Relaxed crystal structures

IrHg (P4/mmm), relaxed in r2SCAN:
{"group": "P4/mmm", "cell": {"a": 2.942, "c": 3.922}, "sites": [["Ir", "1a", 0, 0, 0], ["Hg", "1d", 0.5, 0.5, 0.5]]}

OsHg (P4/mmm), relaxed in r2SCAN:
{"group": "P4/mmm", "cell": {"a": 2.855, "c": 4.263}, "sites": [["Os", "1a", 0, 0, 0], ["Hg", "1d", 0.5, 0.5, 0.5]]}

OsHg (P4/mmm), no spin, relaxed in r2SCAN:
{"group": "P4/mmm", "cell": {"a": 2.803, "c": 4.325}, "sites": [["Os", "1a", 0, 0, 0], ["Hg", "1d", 0.5, 0.5, 0.5]]}

Ir3Hg2Zn (P4/mmm), relaxed in r2SCAN:
{"group": "P4/mmm", "cell": {"a": 3.048, "c": 10.242}, "sites": [["Zn", "1a", 0, 0, 0], ["Ir", "2h", 0.5, 0.5, 0.1383], ["Hg", "2g", 0, 0, 0.3226], ["Ir", "1d", 0.5, 0.5, 0.5]]}

Pt3Hg2Zn (P4/mmm), no spin, relaxed in r2SCAN:
{"group": "P4/mmm", "cell": {"a": 2.949, "c": 11.341}, "sites": [["Zn", "1a", 0, 0, 0], ["Pt", "2h", 0.5, 0.5, 0.1417], ["Hg", "2g", 0, 0, 0.323], ["Pt", "1d", 0.5, 0.5, 0.5]]}

Os2IrHg2Zn (P4/mmm), relaxed in r2SCAN:
{"group": "P4/mmm", "cell": {"a": 3.059, "c": 10.222}, "sites": [["Zn", "1a", 0, 0, 0], ["Os", "2h", 0.5, 0.5, 0.1325], ["Hg", "2g", 0, 0, 0.3229], ["Ir", "1d", 0.5, 0.5, 0.5]]}
